Relaxed crystal structures

Y2Hf2O7 (Ama2), no spin, relaxed in r2SCAN:
{"group": "Ama2", "cell": {"a": 7.347, "b": 10.332, "c": 7.454}, "sites": [["Y", "4a", 0, 0, 0], ["Y", "4b", 0.25, 0.2317, 0.2882], ["Hf", "4a", 0, 0, 0.5226], ["Hf", "4b", 0.25, 0.2364, 0.7496], ["O", "4b", 0.25, 0.089, 0.5275], ["O", "4b", 0.25, 0.1376, 0.0073], ["O", "4b", 0.25, 0.3573, 0.5284], ["O", "8c", 0.0196, 0.3714, 0.2389], ["O", "8c", 0.0516, 0.3698, 0.8245]]}

La2Hf2O7 (Ama2), relaxed in r2SCAN:
{"group": "Ama2", "cell": {"a": 7.658, "b": 10.521, "c": 7.684}, "sites": [["La", "4a", 0, 0, 0], ["La", "4b", 0.25, 0.2301, 0.2788], ["Hf", "4a", 0, 0, 0.5187], ["Hf", "4b", 0.25, 0.2364, 0.7471], ["O", "4b", 0.25, 0.079, 0.525], ["O", "4b", 0.25, 0.1402, -0.0116], ["O", "4b", 0.25, 0.353, 0.5282], ["O", "8c", 0.0071, 0.3692, 0.2291], ["O", "8c", 0.0616, 0.3714, 0.8286]]}
